Relaxed structures from a DFT study of the intrinsic stacking fault on (111) in a random zinc-blende Ga0.833In0.167As alloy

They can include metastable forms and reference structures, such as a clean host or a free molecule. Learned potentials proposed many of the starting structures, and made any amorphous part.

The alloy (As72Ga60In12), relaxed in r2SCAN:
144
Lattice="12.1802 -7.0322 0 0 14.0645 0 2.03 1.172 19.9194" pbc="T T T"
In 0.037 4.735 0.342
Ga 8.059 -2.323 0.425
Ga 2.118 1.121 0.356
Ga 6.084 1.166 0.413
Ga 10.139 1.247 0.376
Ga 8.096 4.637 0.444
Ga 4.069 4.675 0.396
Ga 12.216 4.676 0.406
Ga 2.044 8.245 0.408
In 10.139 8.159 0.394
Ga 4.046 11.725 0.416
Ga 6.014 8.185 0.476
As 2.162 1.094 2.82
As 10.158 1.321 2.835
As 8.025 -2.401 2.88
As 12.298 -2.27 2.932
As 6.103 1.153 2.881
As 4.052 4.663 2.865
As 8.104 4.67 2.913
As 12.197 4.725 2.88
As 2.019 8.227 2.881
As 6.027 8.179 2.94
As 4.036 11.711 2.88
As 10.051 8.149 2.985
Ga 6.043 -1.185 3.705
Ga 4.095 2.327 3.711
Ga 8.104 2.34 3.701
Ga 12.193 2.398 3.712
Ga 6.058 5.824 3.674
Ga 10.144 5.824 3.728
Ga 2.098 5.905 3.746
Ga 4.015 9.394 3.707
Ga 8.056 9.351 3.741
Ga 2.052 12.88 3.724
In 12.237 -4.724 3.767
In 10.131 -1.118 3.778
As 5.983 5.777 6.123
As 6.059 -1.195 6.189
As 8.113 2.188 6.169
As 4.059 2.32 6.204
As 12.163 2.366 6.205
As 2.041 5.88 6.228
As 10.259 5.912 6.19
As 8.226 9.432 6.207
As 3.921 9.464 6.172
As 2.039 12.924 6.213
As 12.254 -4.667 6.369
As 10.181 -1.167 6.397
Ga 8.094 -2.315 7.035
Ga 6.066 1.127 7.038
Ga 4.027 4.647 7.044
Ga 12.223 4.705 7.047
Ga 1.993 8.217 7.048
In 6.047 8.218 7.039
Ga 12.237 -2.332 7.106
Ga 2.074 1.16 7.099
Ga 10.166 1.195 7.066
In 8.136 4.648 7.07
Ga 10.223 8.225 7.053
Ga 4.031 11.749 7.052
As 7.979 -2.294 9.477
As 6.082 1.177 9.529
As 10.154 1.356 9.527
As 4.081 4.644 9.529
As 12.208 4.725 9.533
As 2.007 8.188 9.532
As 10.26 8.165 9.518
As 4.04 11.702 9.545
As 12.308 -2.399 9.564
As 2.095 1.141 9.573
As 5.951 8.116 9.649
As 8.115 4.727 9.694
In 10.145 -1.13 10.339
Ga 12.22 2.407 10.332
Ga 12.26 -4.726 10.376
Ga 6.025 -1.148 10.383
Ga 4.08 2.333 10.392
Ga 8.081 2.369 10.378
Ga 2.101 5.845 10.369
Ga 6.041 5.813 10.436
Ga 10.189 5.874 10.398
In 8.107 9.348 10.433
Ga 3.992 9.371 10.4
Ga 2.05 12.884 10.379
As 8.015 2.277 12.823
As 12.292 2.427 12.773
As 2.158 5.787 12.829
As 2.05 12.91 12.845
As 12.207 -4.671 12.85
As 6.055 -1.201 12.864
As 10.033 -1.221 12.937
As 4.064 2.318 12.869
As 6.079 5.83 12.891
As 10.16 6.019 12.853
As 4.046 9.362 12.868
As 8.099 9.379 13.041
Ga 10.17 -3.541 13.702
Ga 4.066 -0.009 13.683
Ga 8.047 -0.013 13.703
In 12.21 -0.005 13.704
Ga 2.059 3.488 13.691
Ga 6.065 3.491 13.698
In 10.131 3.548 13.703
Ga 4.084 7.026 13.715
Ga 8.074 7.02 13.703
Ga 12.229 7.066 13.677
Ga 6.037 10.538 13.705
Ga 2.073 10.594 13.688
As 10.27 -3.464 16.125
As 12.31 6.974 16.136
As 4.1 -0.018 16.155
As 8.122 0.14 16.153
As 2.051 3.51 16.176
As 6.088 3.497 16.165
As 7.98 6.939 16.153
As 4.011 7.01 16.19
As 5.957 10.478 16.159
As 2.018 10.561 16.158
As 12.191 0.052 16.313
As 10.156 3.545 16.322
In 8.093 -2.329 17.001
Ga 12.227 -2.306 17.001
Ga 2.1 1.158 16.975
Ga 6.085 1.186 16.997
Ga 4.082 4.664 16.966
Ga 12.213 4.692 17.029
In 10.137 8.148 16.989
Ga 6.018 8.164 17.016
Ga 2.043 8.259 17.01
Ga 4.02 11.722 17.013
Ga 10.151 1.207 17.079
Ga 8.081 4.655 17.057
As 12.067 -2.287 19.437
As 2.155 1.113 19.439
As 4.174 4.607 19.421
As 6.146 1.136 19.464
As 10.142 1.19 19.543
As 8.111 4.665 19.526
As 12.187 4.749 19.496
As 6.053 8.191 19.501
As 2.04 8.384 19.452
As 4.079 11.731 19.49
As 9.994 8.115 19.587
As 8.087 11.695 19.615

The alloy (As72Ga60In12), relaxed in r2SCAN:
144
Lattice="12.1802 -7.0322 0 0 14.0645 0 -2.03 1.172 19.9217" pbc="T T T"
In 0.025 4.727 0.31
Ga 8.053 -2.328 0.421
Ga 2.111 1.123 0.35
Ga 6.09 1.163 0.421
Ga 10.127 1.247 0.369
Ga 8.093 4.638 0.43
Ga 4.083 4.678 0.418
In 10.135 8.155 0.403
Ga 2.045 8.254 0.426
Ga 0.025 11.716 0.398
Ga 4.046 11.726 0.435
Ga 6.016 8.18 0.454
As 2.152 1.092 2.811
As 10.14 1.323 2.826
As 8.027 -2.409 2.876
As 6.123 1.153 2.892
As 0.104 4.742 2.893
As 4.082 4.669 2.897
As 8.107 4.677 2.896
As 2.028 8.242 2.905
As 6.043 8.177 2.909
As 4.048 11.713 2.905
As -0.001 11.768 2.869
As 10.049 8.143 2.997
Ga 6.067 -1.182 3.734
Ga 4.096 2.307 3.691
Ga 8.109 2.371 3.726
Ga 2.078 5.888 3.69
Ga 6.101 5.851 3.705
Ga 8.052 9.346 3.742
Ga -0.013 9.443 3.684
Ga 4.062 9.386 3.721
Ga 2.037 12.876 3.709
In 10.133 -1.122 3.751
In 0.05 2.304 3.78
Ga 10.127 5.82 3.754
As 1.932 5.791 6.138
As 8.17 -4.659 6.217
As 6.12 -1.17 6.23
As 4.048 2.199 6.166
As 8.104 2.36 6.212
As 6.202 5.924 6.172
As 10.161 5.871 6.236
As 4.172 9.43 6.19
As -0.136 9.459 6.159
As 1.999 12.876 6.191
As 10.144 -1.156 6.364
As 0.012 2.317 6.385
Ga 4.053 -2.306 6.984
Ga 6.1 1.172 7.02
Ga 8.152 4.702 7.048
In 1.994 8.229 7.042
Ga 6.173 8.239 7.024
Ga 8.129 -2.353 7.079
Ga 2.034 1.113 7.092
Ga 10.112 1.201 7.078
Ga -0.017 4.666 7.107
In 4.086 4.659 7.071
Ga 10.147 8.192 7.085
Ga -0.02 11.736 7.06
As 3.931 11.776 9.437
As 8.223 -2.416 9.542
As 6.096 1.336 9.494
As 8.139 4.721 9.533
As 6.204 8.166 9.495
As 2.035 1.167 9.567
As 10.131 1.169 9.554
As 0.029 4.656 9.575
As 10.184 8.176 9.566
As -0.016 11.703 9.551
As 4.057 4.722 9.696
As 1.893 8.123 9.653
In 6.081 -1.135 10.342
Ga 8.148 2.402 10.328
Ga 10.201 -1.189 10.36
Ga 0.009 2.326 10.386
Ga 4.038 2.361 10.381
Ga 6.127 5.878 10.391
Ga 10.163 5.853 10.373
Ga 8.182 9.337 10.388
Ga -0.062 9.377 10.416
In 4.055 9.358 10.412
Ga 1.98 12.902 10.387
Ga 1.994 5.822 10.456
As 10.266 -1.246 12.824
As 3.962 2.277 12.826
As 8.223 2.427 12.772
As 10.171 5.877 12.841
As 6.098 6.024 12.848
As 8.143 -4.668 12.857
As 5.972 -1.22 12.939
As 0 2.312 12.866
As 2.022 5.833 12.905
As -0.014 9.362 12.879
As 2 12.855 12.868
As 4.039 9.381 13.027
Ga 10.18 -3.543 13.693
Ga 3.987 -0.012 13.704
In 8.148 -0.002 13.711
Ga 2.005 3.487 13.693
In 6.071 3.556 13.707
Ga 10.189 3.562 13.686
Ga 0.017 7.023 13.714
Ga 4.017 7.026 13.707
Ga 8.17 7.065 13.672
Ga 1.98 10.533 13.713
Ga 6.104 10.524 13.7
Ga 0.009 14.051 13.683
As 6.21 -3.463 16.12
As 8.257 6.973 16.129
As 10.178 -3.52 16.178
As 0.047 -0.02 16.158
As 4.066 0.14 16.154
As 2.033 3.493 16.163
As 10.143 3.53 16.158
As 3.926 6.942 16.157
As -0.049 7.009 16.191
As 1.902 10.475 16.166
As 8.137 0.053 16.32
As 6.099 3.547 16.324
Ga 10.223 -5.873 16.969
In 4.034 -2.327 17.004
Ga 8.167 -2.31 16.995
Ga 2.03 1.185 17.006
Ga 10.168 1.231 17.018
Ga 0.032 4.664 16.971
Ga 8.156 4.693 17.026
In 6.086 8.149 16.982
Ga 1.958 8.161 17.021
Ga -0.036 11.722 17.02
Ga 6.092 1.207 17.076
Ga 4.023 4.655 17.056
As 7.993 -2.298 19.429
As -1.913 1.118 19.432
As 0.123 4.611 19.428
As 2.085 1.136 19.477
As 6.077 1.184 19.538
As 10.159 1.358 19.463
As 4.049 4.66 19.526
As 8.123 4.749 19.49
As 1.984 8.19 19.507
As 0.015 11.737 19.501
As 5.936 8.114 19.576
As 4.019 11.696 19.615

The alloy (As72Ga60In12), relaxed in r2SCAN:
144
Lattice="12.1802 -7.0322 0 0 14.0645 0 0 -2.3441 19.9217" pbc="T T T"
Ga 2.107 1.113 0.343
In 0.034 4.727 0.325
Ga 4.043 -2.347 0.419
Ga 8.062 -2.334 0.418
Ga 6.094 1.16 0.429
Ga 10.141 1.245 0.368
Ga 8.095 4.64 0.427
Ga 4.08 4.685 0.423
In 10.135 8.155 0.412
Ga 2.045 8.25 0.401
Ga 0.03 11.706 0.404
Ga 6.015 8.182 0.469
As 2.144 1.083 2.799
As 10.164 1.326 2.827
As 4.036 -2.365 2.885
As 8.035 -2.417 2.87
As 6.124 1.15 2.902
As 4.071 4.687 2.903
As 8.109 4.685 2.889
As 0.112 4.753 2.913
As 2.024 8.242 2.871
As 6.034 8.182 2.932
As 0.011 11.758 2.88
As 10.046 -5.915 3.007
Ga 2.049 -1.194 3.719
Ga 6.056 -1.21 3.695
Ga 4.08 2.315 3.656
Ga 8.13 2.375 3.699
Ga 6.101 5.849 3.717
Ga 10.139 5.819 3.742
Ga 2.073 5.922 3.72
Ga 0.017 9.431 3.712
Ga 4.03 9.38 3.721
Ga 8.047 -4.716 3.771
In 10.13 -1.117 3.754
In 0.054 2.308 3.78
As 3.942 2.268 6.11
As 6.079 -1.316 6.168
As 2.028 -1.191 6.208
As 8.228 2.404 6.169
As 6.208 5.905 6.188
As 10.211 5.869 6.216
As 1.907 5.954 6.185
As 0.01 9.403 6.207
As 4.027 9.36 6.197
As 8.139 -4.681 6.257
As 10.13 -1.143 6.367
As 0.007 2.355 6.385
Ga 4.036 -2.383 7.041
In 4.031 4.702 7.042
Ga 8.208 4.713 7.024
Ga 6.078 8.235 6.994
Ga 10.162 -5.879 7.067
Ga 8.11 -2.347 7.075
Ga 12.165 -2.319 7.111
Ga 2.014 1.12 7.085
In 6.101 1.148 7.058
Ga 10.186 1.219 7.08
Ga 2.004 8.237 7.062
Ga 0.023 11.716 7.056
As 5.952 8.253 9.444
As 10.251 -5.934 9.535
As 4.047 -2.34 9.53
As 8.11 -2.186 9.535
As 8.237 4.651 9.495
As 0.05 11.7 9.544
As 12.169 -2.355 9.579
As 2.065 1.121 9.558
As 10.173 1.222 9.557
As 2.006 8.189 9.552
As 6.089 1.208 9.687
As 3.925 4.598 9.652
Ga 10.178 -1.11 10.33
In 8.107 -4.666 10.35
Ga 2.041 -1.192 10.392
Ga 6.046 -1.152 10.379
Ga 0.058 2.312 10.355
Ga 8.153 2.368 10.4
In 6.085 5.835 10.415
Ga 10.222 5.819 10.377
Ga 1.975 5.86 10.421
Ga 0.019 9.384 10.379
Ga 4.001 9.397 10.373
Ga 4.023 2.296 10.45
As 5.982 -1.237 12.824
As 10.253 -1.087 12.774
As 0.12 2.263 12.821
As 0.023 9.4 12.846
As 8.002 -4.741 12.945
As 2.03 -1.204 12.869
As 4.051 2.314 12.901
As 8.124 2.508 12.854
As 2.021 5.847 12.881
As 10.176 5.877 12.85
As 4.029 9.345 12.858
As 6.07 5.863 13.029
Ga 6.015 -3.528 13.703
In 10.18 -3.52 13.704
Ga 0.029 -0.03 13.695
Ga 4.031 -0.027 13.7
In 8.096 0.038 13.706
Ga 2.048 3.506 13.711
Ga 6.043 3.509 13.709
Ga 10.198 3.55 13.674
Ga 4.013 7.023 13.709
Ga 8.138 7.004 13.701
Ga 0.039 7.081 13.682
Ga 2.041 10.537 13.687
As 10.28 3.46 16.131
As 8.241 7.087 16.121
As 6.095 -3.371 16.154
As 0.027 -0.003 16.18
As 4.06 -0.018 16.168
As 12.17 0.017 16.153
As 5.954 3.428 16.159
As 1.982 3.495 16.188
As 3.933 6.966 16.162
As 2.076 10.535 16.16
As 10.164 -3.462 16.313
As 8.125 0.034 16.326
Ga 10.2 -5.824 16.996
Ga 4.06 -2.328 17.008
Ga 2.059 1.152 16.975
Ga 10.184 1.178 17.026
Ga 3.989 4.65 17.015
In 8.112 4.637 16.988
Ga 0.016 4.746 17.008
Ga 1.991 8.209 17.01
In 6.066 8.224 17.002
Ga 0.068 11.707 16.972
Ga 8.123 -2.307 17.079
Ga 6.049 1.141 17.063
As 10.035 -5.816 19.431
As 2.155 1.091 19.433
As 0.113 11.657 19.435
As 4.119 -2.383 19.478
As 8.115 -2.334 19.544
As 6.078 1.143 19.535
As 10.155 1.23 19.49
As 4.021 4.674 19.502
As 0.012 4.865 19.451
As 2.044 8.216 19.487
As 7.965 4.6 19.582
As 6.055 8.176 19.614

The alloy (As72Ga60In12), relaxed in r2SCAN:
144
Lattice="12.1802 -7.0322 0 0 14.0645 0 -2.03 1.172 19.921" pbc="T T T"
Ga 2.112 1.123 0.349
In 0.032 4.724 0.315
Ga 4.05 -2.33 0.431
Ga 8.054 -2.327 0.431
Ga 6.089 1.168 0.433
Ga 10.146 1.242 0.365
Ga 8.103 4.634 0.428
Ga 4.082 4.683 0.416
In 10.136 8.149 0.41
Ga 2.052 8.248 0.422
Ga 0.029 11.706 0.41
Ga 6.015 8.189 0.463
As 2.145 1.099 2.807
As 10.165 1.314 2.821
As 8.015 -2.406 2.886
As 4.044 -2.335 2.899
As 6.109 1.167 2.909
As 0.107 4.745 2.9
As 4.075 4.686 2.895
As 8.115 4.67 2.892
As 2.035 8.232 2.9
As 6.03 8.194 2.921
As 0.001 11.751 2.887
As 10.042 8.137 3.004
Ga 6.057 -1.168 3.739
In 10.129 -1.129 3.743
Ga 4.075 2.336 3.688
Ga 8.129 2.353 3.699
Ga 2.076 5.892 3.716
Ga 6.108 5.856 3.675
Ga 8.048 9.346 3.745
Ga 0.015 9.418 3.705
Ga 4.038 9.411 3.72
Ga 2.033 12.881 3.703
In 0.041 2.305 3.77
Ga 10.131 5.813 3.754
As 3.942 2.301 6.149
As 6.213 5.915 6.115
As 8.126 -4.674 6.208
As 6.095 -1.133 6.222
As 8.252 2.269 6.155
As 1.929 5.794 6.167
As 10.172 5.837 6.223
As 0.021 9.363 6.183
As 4.045 9.53 6.177
As 1.989 12.91 6.172
As 10.154 -1.197 6.348
As -0.032 2.314 6.367
Ga 6.116 -3.485 6.999
Ga 4.006 -0.009 6.992
In 6.11 3.482 7.045
Ga 10.197 3.502 7.028
In 4.051 7.052 7.021
Ga 8.174 7.054 7.034
Ga 1.992 10.599 7.006
Ga 10.132 -3.534 7.101
Ga 8.149 -0.006 7.061
Ga 1.983 3.496 7.07
Ga -0.003 7.036 7.059
Ga -0.008 14.038 7.081
As 3.924 0.059 9.463
As 8.246 0.079 9.526
As 2.005 3.518 9.547
As 10.162 3.538 9.508
As 0.048 7.05 9.539
As 8.132 7.009 9.527
As 6.201 10.471 9.452
As 1.921 10.618 9.485
As 10.164 -3.521 9.569
As 4.056 6.88 9.624
As -0.034 14.072 9.557
As 6.092 3.495 9.673
In 6.08 -1.143 10.337
Ga 10.216 -1.171 10.35
Ga -0.002 2.337 10.38
Ga 4.009 2.35 10.365
Ga 8.177 2.383 10.358
Ga 2.005 5.818 10.407
Ga 6.124 5.851 10.417
Ga 10.151 5.855 10.362
Ga 8.172 9.339 10.374
Ga -0.028 9.386 10.363
In 4.035 9.364 10.408
Ga 1.971 12.915 10.376
As 10.275 -1.25 12.825
As 3.948 2.281 12.823
As 8.248 2.42 12.804
As 10.168 5.877 12.843
As 0.006 9.359 12.848
As 8.135 -4.67 12.858
As 5.97 -1.218 12.942
As -0.005 2.315 12.871
As 2.025 5.832 12.877
As 6.096 6.018 12.877
As 1.999 12.862 12.869
As 4.028 9.384 13.031
Ga 10.173 -3.545 13.698
Ga 3.985 -0.006 13.708
In 8.153 -0.014 13.722
Ga 1.998 3.494 13.695
In 6.073 3.542 13.71
Ga 10.214 3.56 13.688
Ga 0.026 7.024 13.703
Ga 4.01 7.027 13.707
Ga 8.169 7.064 13.685
Ga 1.979 10.541 13.716
Ga 6.097 10.524 13.702
Ga 0.006 14.054 13.686
As 6.206 -3.463 16.123
As 8.254 6.977 16.14
As 10.173 -3.52 16.184
As 0.044 -0.016 16.162
As 4.065 0.146 16.157
As 2.03 3.501 16.162
As 10.153 3.532 16.158
As 3.92 6.944 16.157
As -0.045 7.012 16.181
As 1.898 10.481 16.168
As 8.134 0.05 16.33
As 6.097 3.545 16.329
Ga 10.222 -5.873 16.979
In 4.032 -2.323 17.003
Ga 8.163 -2.312 17.006
Ga 2.028 1.192 17.004
Ga 10.173 1.229 17.01
Ga 0.029 4.669 16.968
Ga 8.16 4.691 17.021
Ga 1.958 8.165 17.019
In 6.079 8.15 16.989
Ga -0.035 11.726 17.029
Ga 6.092 1.208 17.089
Ga 4.021 4.657 17.059
As 7.996 -2.301 19.441
As -1.91 1.11 19.442
As 0.126 4.611 19.425
As 2.09 1.142 19.474
As 10.172 1.35 19.454
As 4.052 4.662 19.531
As 8.132 4.743 19.485
As 1.993 8.191 19.503
As 0.022 11.735 19.509
As 6.082 1.186 19.553
As 5.935 8.113 19.584
As 4.023 11.7 19.613

The alloy (As72Ga60In12), relaxed in r2SCAN:
144
Lattice="12.1802 -7.0322 0 0 14.0645 0 0 -2.3441 19.9198" pbc="T T T"
Ga 2.107 1.121 0.347
In 0.031 4.729 0.324
Ga 4.048 -2.326 0.42
Ga 8.054 -2.326 0.429
Ga 6.09 1.17 0.429
Ga 10.147 1.246 0.362
Ga 8.099 4.635 0.437
Ga 4.08 4.683 0.418
Ga 2.049 8.248 0.417
In 10.129 8.159 0.428
Ga 0.031 11.708 0.408
Ga 6.017 8.192 0.464
As 2.143 1.087 2.804
As 10.175 1.313 2.817
As 8.019 -2.409 2.885
As 4.045 -2.336 2.885
As 6.113 1.164 2.903
As 0.105 4.742 2.91
As 4.074 4.676 2.896
As 8.113 4.664 2.903
As 2.034 8.225 2.894
As 6.036 8.19 2.924
As 0.012 11.747 2.883
As 10.035 -5.927 3.026
Ga 2.042 -1.19 3.713
Ga 6.058 -1.17 3.723
In 10.125 -1.124 3.748
Ga 4.072 2.321 3.682
Ga 8.138 2.343 3.697
Ga 10.141 5.801 3.745
Ga 2.079 5.887 3.719
Ga 6.099 5.853 3.685
Ga 0.022 9.42 3.71
Ga 4.038 9.409 3.693
Ga 8.04 -4.709 3.775
In 0.045 2.299 3.775
As 3.935 2.281 6.14
As 6.197 5.914 6.128
As 4.039 9.534 6.14
As 8.108 -4.654 6.248
As 2.005 -1.162 6.189
As 6.09 -1.128 6.2
As 8.263 2.253 6.154
As 1.934 5.795 6.171
As 10.192 5.819 6.207
As 0.031 9.371 6.191
As 12.159 -4.721 6.372
As 10.144 -1.179 6.352
Ga 6.063 -3.458 7.011
Ga 4.024 -0.018 7.021
In 6.109 3.456 7.002
Ga 10.198 3.49 7.045
Ga 8.194 7.039 6.982
In 4.039 7.082 7.03
Ga 2.012 10.59 7.027
Ga 10.151 -3.517 7.095
Ga 0.003 -0.035 7.078
Ga 8.121 -0.014 7.085
Ga 2 3.496 7.073
Ga 0 7.043 7.051
As 8.24 6.949 9.44
As 5.952 -3.454 9.476
As 4.016 -0.002 9.512
As 2.079 3.538 9.549
As 10.16 3.485 9.533
As 0.026 7.07 9.525
As 1.993 10.576 9.521
As 10.278 -3.449 9.552
As 0.027 -0.017 9.551
As 8.108 -0.012 9.566
As 6.077 3.363 9.611
As 3.957 7.108 9.64
In 8.107 -4.668 10.342
Ga 6.036 -1.15 10.332
Ga 10.192 -1.119 10.32
Ga 2.029 -1.181 10.381
Ga 0.075 2.332 10.351
Ga 4.032 2.294 10.397
Ga 8.144 2.323 10.393
In 6.094 5.834 10.437
Ga 10.21 5.82 10.364
Ga 1.991 5.864 10.407
Ga 0.01 9.386 10.363
Ga 3.989 9.433 10.402
As 5.982 -1.224 12.798
As 10.264 -1.089 12.776
As 0.124 2.261 12.827
As 0.025 9.399 12.844
As 7.995 -4.74 12.946
As 2.028 -1.199 12.872
As 4.055 2.314 12.87
As 8.126 2.496 12.857
As 2.023 5.835 12.88
As 10.169 5.878 12.851
As 4.023 9.363 12.889
As 6.068 5.86 13.053
Ga 6.017 -3.509 13.703
In 10.179 -3.524 13.705
Ga 0.024 -0.032 13.7
Ga 4.033 -0.021 13.69
In 8.1 0.027 13.71
Ga 2.055 3.497 13.712
Ga 6.044 3.5 13.708
Ga 10.198 3.546 13.674
Ga 4.009 7.026 13.713
Ga 8.136 7.005 13.712
Ga 0.047 7.079 13.686
Ga 2.033 10.547 13.703
As 10.281 3.459 16.132
As 8.241 7.085 16.131
As 6.097 -3.364 16.153
As 0.023 -0.005 16.186
As 4.061 -0.016 16.158
As 12.175 0.016 16.156
As 5.952 3.422 16.158
As 1.988 3.49 16.187
As 3.93 6.965 16.166
As 2.069 10.536 16.173
As 10.165 -3.465 16.317
As 8.127 0.028 16.328
Ga 10.197 -5.824 17.006
Ga 4.059 -2.322 17.002
Ga 2.059 1.149 16.972
Ga 10.186 1.177 17.023
Ga 3.991 4.649 17.019
In 8.11 4.632 16.991
Ga 0.021 4.743 17.004
Ga 1.993 8.208 17.023
In 6.064 8.229 16.997
Ga 0.063 11.709 16.984
Ga 8.124 -2.308 17.087
Ga 6.051 1.139 17.061
As 10.028 -5.811 19.442
As 2.153 1.096 19.429
As 0.019 4.868 19.447
As 0.108 11.665 19.447
As 4.118 -2.368 19.469
As 6.081 1.149 19.53
As 10.159 1.233 19.488
As 4.023 4.678 19.504
As 2.049 8.22 19.501
As 8.113 -2.327 19.551
As 7.965 4.599 19.587
As 6.052 8.188 19.609

The alloy (As72Ga60In12), relaxed in r2SCAN:
144
Lattice="12.1802 -7.0322 0 0 14.0645 0 2.03 1.172 19.9214" pbc="T T T"
In 12.206 -2.306 0.326
Ga 2.108 1.118 0.339
Ga 8.054 -2.328 0.435
Ga 6.087 1.17 0.429
Ga 10.145 1.242 0.367
Ga 8.101 4.635 0.427
Ga 4.078 4.679 0.413
Ga 12.209 4.675 0.416
Ga 2.048 8.245 0.424
In 10.128 8.153 0.43
Ga 4.043 11.733 0.416
Ga 6.015 8.19 0.455
As 2.152 1.09 2.797
As 10.173 1.316 2.824
As 8.023 -2.407 2.892
As 12.286 -2.282 2.914
As 6.116 1.166 2.902
As 4.075 4.677 2.89
As 8.118 4.672 2.891
As 12.191 4.722 2.892
As 2.035 8.229 2.902
As 6.035 8.192 2.911
As 4.041 11.725 2.88
As 10.037 8.143 3.028
Ga 6.051 -1.175 3.709
Ga 4.078 2.324 3.683
Ga 8.135 2.355 3.695
Ga 12.2 2.393 3.715
Ga 2.085 5.888 3.722
Ga 6.101 5.854 3.662
Ga 4.043 9.407 3.698
Ga 2.045 12.881 3.714
In 12.235 -4.732 3.76
In 10.128 -1.121 3.769
Ga 10.136 5.809 3.757
Ga 8.034 9.351 3.771
As 3.942 2.282 6.145
As 6.194 5.91 6.097
As 4.049 9.524 6.149
As 6.075 -1.141 6.181
As 8.25 2.269 6.151
As 12.206 2.343 6.195
As 1.945 5.79 6.176
As 10.177 5.827 6.226
As 8.095 9.395 6.244
As 2.007 12.908 6.19
As 12.168 -4.727 6.353
As 10.144 -1.183 6.379
Ga 4.03 -0.016 7.027
Ga 8.091 -0.009 7.038
In 6.101 3.477 7.022
Ga 8.161 7.029 7.006
In 4.058 7.069 7.039
Ga 2.021 10.592 7.01
Ga 6.07 10.607 7.029
Ga 10.145 -3.549 7.063
Ga 12.198 0.013 7.053
Ga 2.002 3.488 7.074
Ga 10.19 3.495 7.054
Ga 12.18 6.998 7.08
As 10.252 -3.603 9.504
As 4.019 0.03 9.523
As 7.972 0.067 9.494
As 12.337 0.077 9.52
As 10.15 3.486 9.544
As 8.108 6.879 9.479
As 2.044 10.584 9.493
As 5.977 10.624 9.504
As 2.069 3.525 9.552
As 6.05 3.515 9.643
As 12.191 6.995 9.555
As 4.105 7.053 9.656
In 10.152 -1.129 10.328
Ga 12.23 2.395 10.321
Ga 12.25 -4.724 10.365
Ga 6.013 -1.138 10.379
Ga 4.045 2.332 10.416
Ga 8.086 2.36 10.365
Ga 6.093 5.833 10.418
Ga 10.157 5.837 10.356
Ga 2.097 5.852 10.396
In 8.082 9.33 10.401
Ga 4.025 9.406 10.386
Ga 2.042 12.89 10.36
As 8.029 2.287 12.823
As 12.3 2.428 12.776
As 10.141 6.014 12.831
As 2.055 12.912 12.84
As 12.205 -4.67 12.851
As 6.055 -1.196 12.873
As 10.035 -1.216 12.936
As 4.051 2.312 12.898
As 2.148 5.776 12.86
As 6.104 5.842 12.885
As 4.061 9.371 12.866
As 8.084 9.372 13.025
Ga 10.159 -3.543 13.684
Ga 4.066 -0.013 13.705
Ga 8.051 -0.004 13.7
In 12.206 0 13.724
Ga 2.05 3.481 13.724
Ga 6.069 3.497 13.688
In 10.142 3.554 13.713
Ga 4.091 7.027 13.702
Ga 8.08 7.025 13.723
Ga 12.22 7.058 13.657
Ga 6.042 10.545 13.719
Ga 2.082 10.597 13.685
As 10.267 -3.462 16.111
As 12.31 6.971 16.12
As 4.102 -0.018 16.175
As 8.127 0.148 16.151
As 2.05 3.509 16.201
As 6.092 3.503 16.158
As 7.99 6.946 16.167
As 4.019 7.011 16.181
As 5.963 10.482 16.171
As 2.026 10.562 16.156
As 12.193 0.053 16.331
As 10.161 3.548 16.331
In 8.098 -2.32 17
Ga 12.219 -2.311 17.006
Ga 2.092 1.153 16.982
Ga 6.09 1.193 17
Ga 4.089 4.668 16.971
Ga 12.22 4.694 17.026
Ga 6.02 8.165 17.02
In 10.149 8.155 16.989
Ga 2.053 8.26 17.01
Ga 4.023 11.72 17.027
Ga 10.151 1.21 17.089
Ga 8.082 4.657 17.06
As 12.052 -2.302 19.444
As 2.137 1.109 19.446
As 4.179 4.611 19.428
As 6.148 1.142 19.467
As 8.11 4.663 19.529
As 12.19 4.745 19.49
As 6.049 8.19 19.505
As 2.048 8.38 19.454
As 4.074 11.73 19.505
As 10.14 1.186 19.554
As 9.995 8.115 19.583
As 8.082 11.702 19.611
